Relaxed structures from a DFT study of a Si dangling bond (backed by three Si, a centre of the Pb family) near the interface of Si2N2O on Si(001)

They can include metastable forms and reference structures, such as a clean host or a free molecule. Learned potentials proposed many of the starting structures, and made any amorphous part.

A reaction's end (FH8N50O25Si161, net moment 1 μB), relaxed in r2SCAN:
245
Lattice="11.5491 0 0 0 11.5491 0 -0.0578 0.2343 28.0609" pbc="T T T"
O 7.359 7.455 0.121
N 11.331 0.218 0.192
N 3.508 3.338 0.369
Si 9.498 3.907 0.716
Si 6.54 11.477 0.672
Si 1.387 0.336 0.903
Si 5.107 3.699 0.927
Si 5.89 7.623 0.863
Si 1.372 7.77 0.9
Si 9.706 0.096 0.998
Si 10.481 7.807 0.992
Si 2.079 4.026 1.14
Si 1.899 9.806 2.044
Si 5.811 1.805 2.109
Si 9.621 5.869 2.077
Si 5.958 9.638 2.099
Si 5.582 5.709 2.193
Si 9.525 2.066 2.256
Si 9.755 9.668 2.258
Si 1.673 2.094 2.419
Si 1.92 5.983 2.365
Si 7.642 5.813 3.445
Si 3.896 9.754 3.378
Si 3.806 1.915 3.486
Si 7.621 1.986 3.591
Si 11.469 5.778 3.595
Si 7.78 9.615 3.569
Si 0.091 9.746 3.617
Si 11.357 2.046 3.742
Si 3.821 5.927 3.692
Si 3.822 0.043 4.884
Si 3.824 3.88 4.871
Si 7.661 3.937 4.897
Si 7.674 7.701 4.914
Si 11.524 7.765 4.917
Si 3.857 7.895 4.917
Si 7.689 11.579 4.911
Si 11.5 0.078 5.008
Si 11.466 3.952 5.05
Si 5.734 3.936 6.249
Si 1.913 0.075 6.285
Si 5.747 0.06 6.255
Si 1.917 3.893 6.269
Si 9.53 3.936 6.336
Si 1.912 7.785 6.268
Si 5.758 7.801 6.298
Si 9.594 7.751 6.297
Si 9.568 11.597 6.332
Si 1.903 1.994 7.647
Si 5.745 2.008 7.609
Si 1.92 5.828 7.608
Si 5.719 5.842 7.636
Si 1.875 9.704 7.641
Si 9.565 1.996 7.666
Si 9.572 5.842 7.689
Si 5.745 9.723 7.662
Si 9.561 9.679 7.682
Si 3.828 2.022 8.986
Si 7.64 2.006 9.013
Si 11.514 2.002 8.994
Si -0.005 5.8 8.98
Si 3.803 5.816 9.006
Si 7.633 5.833 9.023
Si 3.8 9.724 9.001
Si 7.642 9.723 9.049
Si 11.514 9.696 9.015
Si -0.014 7.728 10.313
Si 3.776 7.766 10.304
Si 3.809 0.125 10.356
Si 7.639 0.117 10.406
Si 11.513 0.096 10.362
Si 3.785 3.902 10.406
Si 7.637 3.904 10.409
Si 11.523 3.9 10.396
Si 7.623 7.767 10.351
Si 9.598 7.727 11.625
Si 9.595 0.107 11.725
Si 1.893 0.169 11.724
Si 5.671 7.748 11.661
Si 1.89 7.756 11.697
Si 5.7 0.132 11.763
Si 1.87 3.897 11.818
Si 5.7 3.885 11.775
Si 9.589 3.893 11.756
Si 1.889 9.743 12.947
Si 9.606 9.652 12.937
Si 5.66 5.851 13.046
Si 9.546 5.862 13.046
Si 5.658 9.677 12.97
Si 1.882 5.866 13.123
Si 5.679 2.012 13.238
Si 9.626 1.985 13.172
Si 1.863 1.998 13.269
Si 7.641 9.537 14.181
Si 3.75 9.704 14.347
Si -0.012 9.816 14.275
Si 7.583 5.837 14.359
Si 11.456 5.952 14.412
Si 7.691 1.957 14.506
Si 3.816 5.803 14.513
Si 3.765 1.996 14.72
Si 11.482 2.026 14.698
Si 7.605 11.368 15.544
Si 7.559 7.748 15.714
Si 3.758 7.807 15.721
Si 11.502 7.98 15.654
Si 7.687 3.985 15.762
Si 11.488 4.147 15.895
Si 3.789 11.448 15.918
Si 11.404 11.479 15.931
Si 3.787 4.011 16.104
Si 9.532 8.217 16.886
Si 5.843 10.717 16.933
Si 9.55 4.553 17.15
Si 1.831 7.859 17.087
Si 5.63 8.19 17.072
Si 9.31 11.077 17.135
Si 5.894 3.687 17.259
Si 1.799 11.105 17.265
Si 1.766 4.634 17.352
O 9.13 0.906 17.944
N 1.666 6.303 18.027
N 1.885 9.44 17.969
N 9.069 9.568 18.017
H 9.297 3.486 18.08
N 6.138 2.222 18.254
Si 9.745 6.599 18.449
O 5.316 7.263 18.427
O 1.523 3.524 18.532
N 1.919 0.654 18.597
N 6.346 4.703 18.638
Si 6.269 0.538 18.766
F 10.62 2.379 18.959
N 8.247 7.17 19.09
Si 9.162 1.58 19.448
Si 1.672 2.192 19.44
Si 5.509 5.973 19.427
Si 6.714 3.262 19.529
Si 8.293 8.86 19.481
N 11.008 7.043 19.631
N 4.899 11.249 19.591
Si 3.341 0.359 19.685
Si 1.104 6.547 19.695
Si 1.661 9.456 19.686
N 7.608 0.571 19.875
N 3.355 2.057 19.94
H 7.907 6.674 19.909
O 6.816 9.405 19.91
N 8.298 3.048 20.032
N 4.105 5.137 19.979
O 0.082 9.651 20.026
N 2.108 7.906 20.332
Si 4.122 3.404 20.639
N 2.543 10.633 20.586
O 10.055 0.976 20.709
Si 10.839 8.403 20.718
Si 5.533 10.046 20.747
O 5.714 3.122 20.828
N 1.332 5.305 20.796
O 6.267 6.479 20.834
N 9.225 8.806 20.943
N 0.834 2.435 21.007
Si 3.001 5.462 21.237
N 4.74 8.61 21.43
Si 7.566 0.373 21.566
Si 10.87 1.995 21.669
Si 8.478 3.257 21.736
Si 1.346 3.879 21.797
Si 3.091 8.13 21.796
O 10.098 3.446 21.853
N 3.069 3.871 21.868
N 6.074 11.165 21.965
Si 5.91 7.46 22.108
H 7.75 4.432 22.2
O -0.032 8.179 22.181
Si 2.444 10.787 22.265
N 8.701 10.968 22.405
N 3.071 6.58 22.507
Si 8.684 9.298 22.498
N 8.049 1.777 22.559
N 7.168 8.477 22.749
O 3.65 11.718 22.707
O 1.105 11.432 22.851
N 2.591 9.26 22.969
Si 5.174 0.33 23.199
N 10.772 1.397 23.317
N 5.195 2.038 23.395
H 6.071 2.544 23.379
Si 9.136 0.708 23.457
N 0.832 4.26 23.456
N 5.388 6.394 23.474
H 6.762 8.855 23.606
Si 11.101 8.061 23.746
Si 0.836 1.063 23.937
O 7.955 6.071 23.884
N 10.54 6.482 23.945
N 9.737 9.105 23.935
N 2.226 2.107 23.985
Si 3.783 5.968 23.986
Si 3.9 2.602 24.305
N 3.516 4.309 24.443
Si 11.327 5.088 24.435
Si 6.531 5.968 24.62
Si 2.204 9.352 24.625
Si 1.915 3.663 24.67
Si 9.218 5.931 24.835
N 0.89 8.208 24.836
N 5.419 11.354 24.805
N 9.881 4.339 25.028
H 1.794 10.683 24.951
N 8.522 11.544 24.954
H 5.226 10.406 25.103
O 6.556 4.466 25.235
Si 9.218 10.016 25.303
N 3.209 6.77 25.414
O 0.62 0.698 25.513
O 3.474 9.286 25.716
O 6.438 7.102 25.796
N 0.653 5.546 25.901
Si 1.513 6.983 25.876
N 4.145 2.074 25.984
Si 5.429 0.962 26.064
O 8.099 9.173 26.148
N 6.873 1.946 26.165
N 1.647 3.251 26.344
O 8.925 6.662 26.262
O 10.437 10.471 26.299
Si 8.265 0.968 26.389
N 9.806 1.722 26.352
Si 9.772 3.417 26.453
Si 10.992 0.46 26.56
Si 6.882 3.615 26.602
Si 7.71 7.685 26.62
Si 3.56 7.941 26.639
Si 2.954 2.435 27.148
Si 0.799 4.424 27.261
N 8.378 3.873 27.371
N 1.996 7.683 27.39
O 5.457 11.638 27.455
O 5.799 4.235 27.594
H 10.019 8.183 27.643
N 10.797 3.967 27.71
O 4.716 8.024 27.734
O 2.418 1.022 27.811
N 8.145 0.28 28.031

A reaction's end (FH8N50O25Si161, net moment 1 μB), relaxed in r2SCAN:
245
Lattice="11.5491 0 0 0 11.5491 0 -0.0578 0.2343 28.0609" pbc="T T T"
O 7.369 7.475 0.108
N 11.326 0.244 0.175
N 3.502 3.333 0.362
Si 9.492 3.922 0.717
Si 6.539 11.487 0.675
Si 1.381 0.337 0.896
Si 5.101 3.701 0.923
Si 5.905 7.627 0.874
Si 1.368 7.767 0.915
Si 9.699 0.103 0.986
Si 10.479 7.808 0.992
Si 2.075 4.023 1.142
Si 1.894 9.809 2.04
Si 5.811 1.809 2.105
Si 9.615 5.872 2.078
Si 5.963 9.644 2.098
Si 9.519 2.068 2.246
Si 5.584 5.706 2.19
Si 9.752 9.675 2.247
Si 1.669 2.087 2.413
Si 1.917 5.977 2.369
Si 7.639 5.807 3.449
Si 3.894 9.751 3.375
Si 3.803 1.912 3.483
Si 7.619 1.985 3.59
Si 11.463 5.766 3.592
Si 7.782 9.614 3.57
Si 0.085 9.743 3.613
Si 11.351 2.039 3.736
Si 3.822 5.921 3.69
Si 3.823 3.873 4.868
Si 7.66 3.93 4.898
Si 7.67 7.697 4.911
Si 11.517 7.755 4.905
Si 3.855 7.889 4.911
Si 3.818 11.587 4.881
Si 7.687 11.575 4.91
Si 11.496 0.071 5.004
Si 11.462 3.94 5.044
Si 1.908 0.062 6.284
Si 1.913 3.882 6.263
Si 5.73 3.926 6.25
Si 9.529 3.924 6.336
Si 9.591 7.736 6.291
Si 1.904 7.767 6.255
Si 5.754 7.791 6.297
Si 5.743 11.598 6.256
Si 9.566 11.586 6.331
Si 1.902 1.984 7.643
Si 5.742 1.997 7.609
Si 1.918 5.813 7.603
Si 5.716 5.83 7.637
Si 1.864 9.679 7.628
Si 9.565 1.983 7.664
Si 9.57 5.828 7.687
Si 5.738 9.709 7.663
Si 9.558 9.662 7.675
Si 3.822 2.006 8.988
Si 7.64 1.99 9.01
Si 11.512 1.984 8.994
Si -0.007 5.783 8.979
Si 3.796 5.801 9.007
Si 7.633 5.82 9.024
Si 3.781 9.687 8.99
Si 7.641 9.702 9.045
Si 11.509 9.67 9.011
Si 3.781 0.087 10.331
Si -0.018 7.703 10.319
Si 3.78 7.739 10.319
Si 7.634 0.096 10.396
Si 3.787 3.89 10.411
Si 7.641 3.886 10.407
Si 11.523 3.882 10.398
Si 7.626 7.748 10.356
Si 11.507 11.62 10.354
Si 9.596 7.703 11.64
Si 1.879 0.146 11.724
Si 1.883 7.735 11.705
Si 5.682 7.717 11.676
Si 5.67 11.618 11.712
Si 9.592 11.628 11.717
Si 1.867 3.884 11.824
Si 5.707 3.862 11.776
Si 9.591 3.871 11.762
Si 9.612 9.632 12.947
Si 5.679 9.648 12.978
Si 1.887 9.725 12.956
Si 1.881 5.849 13.142
Si 5.709 5.817 13.073
Si 9.559 5.832 13.068
Si 5.636 1.941 13.169
Si 9.629 1.952 13.168
Si 1.846 1.983 13.272
Si 7.655 9.484 14.202
Si 3.761 9.69 14.336
Si -0.015 9.812 14.285
Si 7.633 1.8 14.391
Si 7.629 5.759 14.427
Si 11.452 5.969 14.446
Si 3.839 5.804 14.498
Si 3.763 1.976 14.697
Si 11.47 2.024 14.719
Si 7.463 3.748 15.596
Si 7.649 11.312 15.584
Si 3.771 7.801 15.72
Si -0.029 7.995 15.688
Si 7.593 7.7 15.75
Si -0.008 4.165 15.921
Si 3.795 11.438 15.905
Si 11.438 11.478 15.954
Si 3.785 4.015 16.067
Si 9.553 8.187 16.932
Si 5.841 10.678 16.897
Si 1.859 7.883 17.096
Si 5.648 8.171 17.063
Si 5.825 3.642 17.221
Si 9.368 11.115 17.164
H 8.677 3.995 17.303
Si 1.844 4.669 17.34
Si 1.841 11.119 17.27
Si 10.061 4.428 17.718
O 9.298 1.015 17.986
N 1.92 9.46 17.995
N 1.703 6.329 18.051
N 9.106 9.58 18.055
N 6.076 2.185 18.258
O 5.334 7.272 18.44
O 1.676 3.536 18.521
N 1.97 0.674 18.615
N 6.309 4.688 18.583
Si 9.852 6.628 18.578
Si 6.178 0.489 18.721
F 10.634 3.344 18.781
N 8.309 7.155 19.157
Si 1.778 2.219 19.442
Si 5.524 5.973 19.417
Si 8.884 1.468 19.478
Si 6.659 3.267 19.479
Si 8.327 8.862 19.503
N 4.886 11.202 19.597
Si 3.354 0.348 19.725
Si 1.159 6.595 19.716
N 11.087 7.138 19.708
Si 1.693 9.483 19.703
N 7.524 0.488 19.868
N 8.26 3.028 19.941
O 6.841 9.388 19.948
N 3.413 2.04 20.012
N 4.133 5.141 20.007
H 7.962 6.692 19.992
O 0.123 9.735 20.062
N 2.143 7.942 20.362
O 10.135 1.155 20.46
N 2.566 10.643 20.629
Si 4.149 3.417 20.681
O 5.748 3.141 20.837
N 1.362 5.33 20.794
O 6.292 6.471 20.828
Si 10.894 8.491 20.765
Si 5.533 10.016 20.756
N 0.84 2.494 20.949
N 9.264 8.84 20.963
Si 3.026 5.481 21.254
N 4.755 8.595 21.444
Si 7.507 0.357 21.588
Si 10.867 2.076 21.583
Si 8.451 3.284 21.662
O 10.063 3.505 21.77
Si 1.361 3.913 21.793
Si 3.107 8.146 21.831
N 3.08 3.889 21.887
N 6.038 11.155 21.986
H 7.721 4.466 22.096
Si 5.931 7.451 22.107
O 0.017 8.277 22.228
Si 2.443 10.793 22.301
N 8.714 11 22.356
N 8.048 1.796 22.48
N 3.071 6.593 22.528
Si 8.696 9.318 22.501
O 3.624 0.204 22.75
N 7.189 8.48 22.75
O 1.085 11.429 22.852
N 2.628 9.276 23.013
Si 5.151 0.341 23.224
N 10.763 1.441 23.213
Si 9.144 0.744 23.413
N 5.182 2.054 23.388
H 6.059 2.557 23.432
N 0.819 4.278 23.438
N 5.397 6.391 23.467
H 6.808 8.796 23.644
Si 11.114 8.111 23.776
Si 0.817 1.097 23.893
O 7.959 6.069 23.864
N 10.551 6.527 23.936
N 9.736 9.147 23.939
N 2.203 2.138 23.965
Si 3.789 5.984 24.001
Si 3.879 2.616 24.304
Si 11.332 5.124 24.421
N 3.503 4.326 24.454
Si 6.54 5.974 24.614
Si 1.895 3.691 24.677
Si 2.219 9.384 24.667
Si 9.225 5.967 24.819
N 5.427 11.366 24.818
N 0.893 8.249 24.875
N 8.525 11.593 24.911
N 9.885 4.376 25.013
H 1.817 10.727 24.962
H 5.249 10.416 25.118
O 6.554 4.474 25.226
Si 9.2 10.06 25.296
N 3.223 6.805 25.413
O 0.563 0.724 25.455
O 6.447 7.119 25.778
O 3.471 9.316 25.769
N 0.684 5.548 25.874
Si 1.526 6.999 25.885
N 4.125 2.076 25.972
Si 5.418 0.978 26.077
O 8.068 9.213 26.12
N 6.858 1.966 26.155
O 8.932 6.712 26.235
N 9.793 1.762 26.332
N 1.63 3.248 26.341
O 10.406 10.51 26.301
Si 8.257 1 26.376
Si 9.763 3.457 26.442
Si 10.976 0.497 26.55
Si 6.873 3.634 26.602
Si 7.708 7.719 26.609
Si 3.565 7.953 26.664
Si 2.939 2.435 27.147
Si 0.799 4.433 27.261
N 8.369 3.905 27.359
N 2.005 7.671 27.407
O 5.444 11.656 27.463
O 5.779 4.247 27.581
H 10.025 8.187 27.639
N 10.786 4.006 27.696
O 4.733 8.021 27.74
O 2.404 1.015 27.79
N 8.14 0.296 28.006

A reaction's end (FH8N50O25Si161, net moment 1 μB), relaxed in r2SCAN:
245
Lattice="11.5491 0 0 0 11.5491 0 -0.0578 0.2343 28.0609" pbc="T T T"
O 7.359 7.466 0.11
N 11.327 0.224 0.177
N 3.504 3.335 0.362
Si 9.493 3.906 0.719
Si 6.538 11.479 0.679
Si 1.384 0.332 0.9
Si 5.105 3.699 0.922
Si 5.893 7.626 0.869
Si 1.366 7.767 0.906
Si 9.701 0.095 0.992
Si 10.478 7.806 0.989
Si 2.077 4.023 1.143
Si 1.898 9.807 2.04
Si 5.815 1.81 2.106
Si 9.62 5.869 2.075
Si 5.962 9.641 2.101
Si 5.584 5.709 2.188
Si 9.523 2.063 2.251
Si 9.755 9.671 2.253
Si 1.67 2.088 2.414
Si 1.92 5.982 2.365
Si 7.644 5.817 3.445
Si 3.897 9.759 3.378
Si 3.806 1.922 3.484
Si 7.622 1.993 3.592
Si 11.469 5.779 3.595
Si 7.785 9.619 3.571
Si 0.091 9.75 3.615
Si 11.356 2.049 3.74
Si 3.824 5.932 3.69
Si 3.825 0.05 4.882
Si 3.829 3.886 4.869
Si 7.667 3.942 4.896
Si 7.679 7.706 4.913
Si 11.528 7.769 4.914
Si 3.863 7.9 4.914
Si 7.695 11.585 4.909
Si 11.505 0.082 5.006
Si 11.47 3.954 5.047
Si 5.739 3.945 6.249
Si 1.918 0.083 6.286
Si 5.753 0.068 6.253
Si 9.574 0.054 6.332
Si 1.922 3.904 6.268
Si 9.537 3.944 6.337
Si 1.918 7.793 6.267
Si 5.764 7.809 6.298
Si 9.6 7.756 6.296
Si 1.914 2.005 7.646
Si 5.756 2.017 7.606
Si 1.931 5.837 7.609
Si 5.729 5.851 7.636
Si 1.885 9.711 7.643
Si 9.575 2.003 7.664
Si 9.581 5.849 7.69
Si 5.756 9.732 7.661
Si 9.57 9.685 7.681
Si 3.838 2.034 8.986
Si 7.65 2.016 9.012
Si 11.523 2.011 8.994
Si 0.005 5.812 8.982
Si 3.814 5.832 9.01
Si 7.643 5.846 9.027
Si 3.813 9.732 9.003
Si 11.523 9.702 9.017
Si 7.653 9.731 9.051
Si -0.003 7.736 10.322
Si 3.805 7.779 10.315
Si 3.824 0.137 10.356
Si 7.653 0.128 10.405
Si 11.525 0.104 10.361
Si -0.012 3.91 10.396
Si 3.806 3.917 10.407
Si 7.654 3.914 10.409
Si 7.639 7.777 10.359
Si 9.609 7.738 11.642
Si 9.608 0.115 11.725
Si 1.906 0.177 11.721
Si 1.908 7.771 11.694
Si 5.698 7.764 11.683
Si 5.713 0.142 11.761
Si 1.888 3.912 11.812
Si 5.72 3.904 11.779
Si 9.604 3.907 11.761
Si 5.69 9.699 12.988
Si 9.622 9.668 12.951
Si 1.904 9.756 12.953
Si 1.908 5.882 13.116
Si 5.71 5.86 13.071
Si 9.569 5.868 13.065
Si 5.699 2.027 13.234
Si 9.648 1.992 13.172
Si 1.88 2.011 13.259
Si 7.665 9.574 14.212
Si 3.769 9.713 14.343
Si 0.001 9.825 14.281
Si 7.63 5.831 14.418
Si 11.483 5.968 14.413
Si 7.708 1.957 14.495
Si 3.844 5.82 14.499
Si 3.782 2.003 14.706
Si 11.507 2.039 14.688
Si 7.657 11.407 15.599
Si 3.774 7.815 15.722
Si 7.594 7.772 15.732
Si -0.02 7.992 15.664
Si 7.733 3.938 15.806
Si -0.03 4.156 15.888
Si 3.795 11.46 15.914
Si 11.446 11.5 15.939
Si 3.793 4.025 16.08
Si 9.557 8.281 16.895
Si 5.847 10.712 16.897
Si 9.594 4.605 17.099
Si 1.852 7.868 17.084
Si 5.649 8.191 17.064
Si 5.886 3.691 17.221
Si 9.377 11.169 17.164
Si 1.789 4.639 17.337
Si 1.831 11.115 17.268
O 9.336 1.056 18.021
N 1.688 6.302 18.03
N 1.909 9.45 17.982
N 9.099 9.645 18.051
N 6.125 2.215 18.26
Si 9.759 6.63 18.419
O 5.324 7.279 18.436
O 1.576 3.502 18.511
N 1.941 0.663 18.622
N 6.345 4.715 18.615
Si 6.165 0.513 18.727
N 8.255 7.192 19.069
Si 1.75 2.206 19.448
F 10.618 3.984 19.38
Si 5.522 5.987 19.423
Si 8.883 1.445 19.511
Si 6.689 3.289 19.49
Si 8.309 8.88 19.472
H 9.678 3.817 19.597
N 11.014 7.041 19.628
N 4.872 11.216 19.605
Si 3.328 0.338 19.72
Si 1.108 6.541 19.682
Si 1.662 9.448 19.686
N 7.506 0.513 19.89
H 7.92 6.708 19.897
O 6.829 9.412 19.936
N 3.401 2.04 19.989
N 8.316 3.054 19.98
N 4.139 5.13 19.999
O 0.084 9.652 20.033
N 2.108 7.902 20.338
O 10.137 1.163 20.491
N 2.533 10.618 20.609
Si 4.155 3.405 20.672
Si 10.849 8.392 20.714
Si 5.514 10.01 20.749
O 5.762 3.125 20.833
N 1.359 5.305 20.787
O 6.294 6.477 20.832
N 9.233 8.791 20.939
N 0.838 2.466 20.983
Si 3.019 5.469 21.237
N 4.736 8.583 21.429
Si 7.493 0.327 21.606
Si 10.871 2.058 21.635
Si 8.431 3.246 21.755
Si 1.366 3.897 21.796
Si 3.081 8.122 21.804
O 10.036 3.467 21.884
N 3.086 3.878 21.879
N 6.027 11.128 21.994
Si 5.917 7.448 22.111
H 7.682 4.425 22.159
O -0.024 8.176 22.181
Si 2.425 10.769 22.282
N 8.718 10.97 22.342
N 8.025 1.752 22.519
N 3.067 6.576 22.516
Si 8.692 9.285 22.484
O 3.613 11.726 22.722
N 7.176 8.47 22.752
O 1.079 11.411 22.853
N 2.599 9.25 22.987
Si 5.131 0.319 23.223
N 10.759 1.395 23.247
Si 9.143 0.695 23.428
N 5.17 2.032 23.381
N 0.82 4.258 23.443
H 6.055 2.517 23.453
N 5.389 6.379 23.467
H 6.8 8.802 23.642
Si 11.104 8.063 23.745
Si 0.825 1.066 23.912
O 7.952 6.051 23.87
N 10.535 6.488 23.941
N 9.741 9.117 23.917
N 2.205 2.115 23.971
Si 3.78 5.967 23.992
Si 3.878 2.6 24.308
N 3.501 4.308 24.449
Si 11.323 5.092 24.428
Si 6.53 5.955 24.616
Si 2.203 9.35 24.643
Si 1.896 3.67 24.679
Si 9.214 5.93 24.829
N 0.885 8.208 24.844
N 5.402 11.348 24.819
N 8.517 11.547 24.916
N 9.878 4.34 25.018
H 1.79 10.685 24.954
H 5.217 10.4 25.121
O 6.552 4.45 25.221
Si 9.211 10.018 25.289
N 3.212 6.778 25.411
O 0.583 0.701 25.477
O 3.466 9.29 25.735
O 6.438 7.092 25.785
N 0.67 5.529 25.881
Si 1.515 6.977 25.878
N 4.131 2.07 25.977
Si 5.415 0.961 26.078
N 6.861 1.941 26.146
O 8.083 9.172 26.113
O 8.921 6.668 26.25
N 9.793 1.725 26.324
N 1.633 3.235 26.344
O 10.418 10.478 26.288
Si 8.256 0.967 26.376
Si 9.763 3.42 26.448
Si 10.98 0.466 26.554
Si 6.875 3.61 26.599
Si 7.704 7.688 26.613
Si 3.556 7.939 26.651
Si 2.944 2.43 27.152
Si 0.795 4.416 27.264
N 8.37 3.871 27.363
N 1.993 7.67 27.392
O 5.445 11.642 27.464
O 5.784 4.231 27.578
H 10.02 8.186 27.637
N 10.787 3.971 27.699
O 4.721 8.022 27.733
O 2.411 1.011 27.798
N 8.14 0.279 28.011

A reaction's end (FH8N50O25Si161, net moment 1 μB), relaxed in r2SCAN:
245
Lattice="11.5491 0 0 0 11.5491 0 -0.0578 0.2343 28.0609" pbc="T T T"
O 7.357 7.48 0.112
N 11.325 0.239 0.174
N 3.498 3.337 0.358
Si 9.49 3.917 0.726
Si 6.537 11.488 0.689
Si 1.383 0.333 0.903
Si 5.1 3.703 0.924
Si 5.892 7.635 0.88
Si 1.363 7.77 0.916
Si 9.7 0.101 0.998
Si 10.48 7.81 0.995
Si 2.076 4.026 1.151
Si 1.9 9.81 2.042
Si 5.817 1.817 2.107
Si 9.626 5.873 2.08
Si 5.963 9.649 2.107
Si 5.589 5.709 2.188
Si 9.528 2.069 2.252
Si 9.757 9.675 2.255
Si 1.674 2.087 2.416
Si 1.924 5.985 2.37
Si 7.648 5.818 3.444
Si 3.901 9.761 3.379
Si 3.811 1.924 3.487
Si 7.628 1.995 3.591
Si 11.475 5.78 3.599
Si 7.79 9.622 3.573
Si 0.095 9.749 3.618
Si 11.362 2.044 3.742
Si 3.831 5.932 3.692
Si 3.835 0.05 4.885
Si 3.838 3.886 4.873
Si 7.677 3.944 4.897
Si 7.687 7.706 4.914
Si -0.011 7.768 4.921
Si 3.873 7.901 4.917
Si 7.704 11.586 4.91
Si 11.517 0.079 5.013
Si 11.481 3.95 5.048
Si 1.933 0.077 6.295
Si 5.765 0.066 6.255
Si 1.932 3.9 6.272
Si 5.75 3.942 6.25
Si 9.548 3.94 6.337
Si 1.931 7.789 6.271
Si 5.776 7.806 6.3
Si 9.61 7.754 6.298
Si 9.584 11.601 6.334
Si 5.771 2.013 7.606
Si 1.946 5.833 7.61
Si 5.744 5.847 7.635
Si 1.909 9.703 7.65
Si 1.931 2.001 7.65
Si 9.591 2 7.665
Si 9.595 5.845 7.687
Si 5.772 9.727 7.658
Si 9.585 9.68 7.678
Si -0.009 2.005 8.996
Si 3.859 2.026 8.99
Si 7.667 2.011 9.012
Si 0.019 5.808 8.982
Si 3.83 5.82 9.011
Si 7.659 5.838 9.024
Si -0.01 9.697 9.014
Si 3.841 9.718 9.012
Si 7.669 9.724 9.049
Si 0.017 7.731 10.32
Si 3.84 7.759 10.326
Si -0.003 0.097 10.362
Si 3.85 0.126 10.358
Si 7.672 0.121 10.403
Si 0.009 3.905 10.396
Si 3.831 3.907 10.413
Si 7.675 3.908 10.41
Si 7.657 7.769 10.355
Si 9.627 7.733 11.634
Si 9.627 0.109 11.72
Si 1.931 0.169 11.716
Si 5.733 7.726 11.702
Si 1.933 7.77 11.686
Si 5.74 0.131 11.762
Si 1.911 3.903 11.806
Si 5.748 3.885 11.784
Si 9.626 3.897 11.756
Si 9.636 9.66 12.944
Si 5.704 9.678 12.976
Si 1.922 9.751 12.952
Si 5.768 5.817 13.111
Si 1.949 5.879 13.097
Si 9.596 5.862 13.055
Si 5.734 2.014 13.243
Si 9.672 1.986 13.169
Si 1.912 2.001 13.252
Si 7.673 9.538 14.194
Si 3.79 9.709 14.341
Si 0.014 9.831 14.275
Si -0.027 6.008 14.373
Si 7.746 1.937 14.518
Si 3.871 5.819 14.501
Si 7.704 5.779 14.473
Si -0.012 2.035 14.68
Si 3.811 1.997 14.709
Si 7.667 11.366 15.577
Si 7.605 7.749 15.729
Si 3.793 7.814 15.721
Si -0.003 8.001 15.662
Si 0.081 4.188 15.808
Si 7.864 3.88 15.898
Si 3.816 11.457 15.913
Si 11.456 11.498 15.938
Si 3.835 4.026 16.073
Si 9.567 8.222 16.89
Si 5.866 10.686 16.89
Si 1.871 7.882 17.077
Si 5.664 8.178 17.063
Si 9.376 11.092 17.131
Si 5.925 3.691 17.191
Si 9.818 4.475 17.241
Si 1.847 4.665 17.324
Si 1.842 11.121 17.254
O 9.262 0.967 18.001
N 1.708 6.319 18.035
N 1.92 9.461 17.985
N 9.11 9.588 18.053
N 6.07 2.196 18.253
F 10.228 3.352 18.404
O 5.34 7.266 18.444
O 1.556 3.536 18.502
Si 9.791 6.606 18.463
N 1.942 0.678 18.609
N 6.338 4.692 18.64
Si 6.146 0.494 18.715
N 8.273 7.161 19.1
Si 1.741 2.225 19.417
Si 5.523 5.984 19.437
Si 8.883 1.405 19.48
Si 6.559 3.248 19.494
Si 8.314 8.859 19.477
H 8.809 3.82 19.627
N 4.86 11.221 19.612
Si 3.315 0.35 19.72
Si 1.132 6.569 19.682
N 11.035 7.057 19.654
Si 1.665 9.464 19.684
N 7.467 0.582 19.919
H 7.941 6.695 19.94
O 6.844 9.435 19.946
N 3.376 2.053 19.998
N 8.238 3.057 19.99
N 4.14 5.129 20.027
O 0.087 9.669 20.035
N 2.117 7.923 20.346
O 10.123 1.176 20.468
N 2.523 10.637 20.613
Si 4.116 3.408 20.701
Si 10.86 8.414 20.729
N 1.354 5.326 20.786
O 6.296 6.477 20.846
Si 5.512 10.017 20.754
N 0.799 2.517 20.936
O 5.722 3.094 20.874
N 9.239 8.799 20.948
Si 3.011 5.483 21.254
N 4.738 8.59 21.433
Si 7.472 0.34 21.624
Si 10.855 2.082 21.606
Si 8.402 3.259 21.83
O 10.005 3.504 21.779
Si 1.344 3.92 21.795
Si 3.081 8.14 21.815
N 3.058 3.89 21.898
N 6.012 11.139 22.006
Si 5.917 7.457 22.121
H 7.659 4.457 22.179
O -0.013 8.207 22.195
Si 2.411 10.788 22.286
N 8.714 10.991 22.334
N 8.01 1.767 22.538
N 3.059 6.593 22.526
Si 8.692 9.3 22.487
O 3.595 0.204 22.721
N 7.176 8.486 22.756
O 1.06 11.437 22.841
N 2.6 9.272 22.994
Si 5.11 0.333 23.235
N 10.743 1.442 23.221
Si 9.144 0.703 23.433
N 5.153 2.048 23.39
N 0.793 4.266 23.434
H 6.038 2.518 23.528
N 5.384 6.389 23.471
H 6.806 8.807 23.653
Si 11.104 8.085 23.755
Si 0.812 1.093 23.902
O 7.943 6.063 23.867
N 10.528 6.511 23.941
N 9.74 9.142 23.917
N 2.187 2.139 23.966
Si 3.775 5.984 24.005
Si 3.858 2.614 24.32
Si 11.313 5.113 24.427
N 3.484 4.325 24.455
Si 6.525 5.964 24.623
Si 1.875 3.696 24.688
Si 2.2 9.368 24.654
Si 9.207 5.951 24.829
N 5.392 11.359 24.823
N 0.883 8.225 24.853
H 1.786 10.708 24.945
N 8.513 11.563 24.912
N 9.867 4.357 25.008
H 5.225 10.408 25.126
O 6.549 4.456 25.216
Si 9.204 10.034 25.294
N 3.214 6.803 25.413
O 0.555 0.712 25.455
O 3.455 9.311 25.75
O 6.435 7.103 25.787
N 0.685 5.528 25.864
Si 1.518 6.989 25.883
N 4.118 2.076 25.978
Si 5.405 0.971 26.087
N 6.853 1.951 26.139
O 8.069 9.185 26.104
O 8.916 6.686 26.246
N 9.786 1.743 26.314
N 1.62 3.236 26.345
O 10.409 10.494 26.291
Si 8.249 0.984 26.382
Si 9.754 3.439 26.446
Si 10.972 0.484 26.556
Si 6.867 3.619 26.602
Si 7.698 7.703 26.619
Si 3.552 7.957 26.665
Si 2.933 2.434 27.159
Si 0.793 4.422 27.271
N 8.361 3.885 27.361
N 1.991 7.674 27.397
O 5.444 11.652 27.468
O 5.767 4.237 27.568
H 10.019 8.192 27.643
N 10.777 3.996 27.688
O 4.725 8.036 27.734
O 2.402 1.009 27.788
N 8.139 0.291 28.007
